Relaxed crystal structures

HgAl2O(BO3)2 (R32), relaxed in r2SCAN+rVV10:
{"group": "R32", "cell": {"a": 4.802, "c": 23.441}, "sites": [["Hg", "3a", 0, 0, 0], ["Al", "6c", 0, 0, 0.4285], ["B", "6c", 0, 0, 0.268], ["O", "3b", 0, 0, 0.5], ["O", "18f", 0.0326, 0.3996, 0.9358]]}

AlAsO4 (R32), relaxed in r2SCAN+rVV10:
{"group": "R32", "cell": {"a": 5.097, "c": 27.393}, "sites": [["O", "3a", 0, 0, 0], ["Al", "6c", 0, 0, 0.439], ["As", "6c", 0, 0, 0.0624], ["O", "3b", 0, 0, 0.5], ["O", "18f", 0.2911, 0.3303, 0.0791]]}

AlVO4 (R32), relaxed in r2SCAN+rVV10:
{"group": "R32", "cell": {"a": 5.283, "c": 28.281}, "sites": [["O", "3a", 0, 0, 0], ["Al", "6c", 0, 0, 0.4409], ["V", "6c", 0, 0, 0.0623], ["O", "3b", 0, 0, 0.5], ["O", "18f", 0.2595, 0.33, 0.0817]]}

AlAsO4 (R32), relaxed in r2SCAN:
{"group": "R32", "cell": {"a": 5.14, "c": 27.398}, "sites": [["O", "3a", 0, 0, 0], ["Al", "6c", 0, 0, 0.4389], ["As", "6c", 0, 0, 0.0625], ["O", "3b", 0, 0, 0.5], ["O", "18f", 0.2848, 0.33, 0.0792]]}

CdAl2O(BO3)2 (R32), relaxed in r2SCAN+rVV10:
{"group": "R32", "cell": {"a": 4.761, "c": 23.24}, "sites": [["Cd", "3a", 0, 0, 0], ["Al", "6c", 0, 0, 0.4279], ["B", "6c", 0, 0, 0.269], ["O", "3b", 0, 0, 0.5], ["O", "18f", 0.0329, 0.3933, 0.937]]}

Be2Al2SnO7 (R32), relaxed in r2SCAN+rVV10:
{"group": "R32", "cell": {"a": 4.776, "c": 22.363}, "sites": [["Sn", "3a", 0, 0, 0], ["Al", "6c", 0, 0, 0.425], ["Be", "6c", 0, 0, 0.2709], ["O", "3b", 0, 0, 0.5], ["O", "18f", 0.0136, 0.3453, 0.9409]]}

Li2Al2TeO7 (R32), relaxed in r2SCAN+rVV10:
{"group": "R32", "cell": {"a": 4.973, "c": 21.196}, "sites": [["Te", "3a", 0, 0, 0], ["Al", "6c", 0, 0, 0.4204], ["Li", "6c", 0, 0, 0.2522], ["O", "3b", 0, 0, 0.5], ["O", "18f", 0.9749, 0.2887, 0.9416]]}

AlSbO4 (R32), relaxed in r2SCAN+rVV10:
{"group": "R32", "cell": {"a": 5.355, "c": 28.671}, "sites": [["O", "3a", 0, 0, 0], ["Al", "6c", 0, 0, 0.4415], ["Sb", "6c", 0, 0, 0.0658], ["O", "3b", 0, 0, 0.5], ["O", "18f", 0.3081, 0.3528, 0.0829]]}

ZnAl2O(BO3)2 (R32), relaxed in r2SCAN+rVV10:
{"group": "R32", "cell": {"a": 4.638, "c": 22.605}, "sites": [["Zn", "3a", 0, 0, 0], ["Al", "6c", 0, 0, 0.426], ["B", "6c", 0, 0, 0.2725], ["O", "3b", 0, 0, 0.5], ["O", "18f", 0.0354, 0.3735, 0.9399]]}
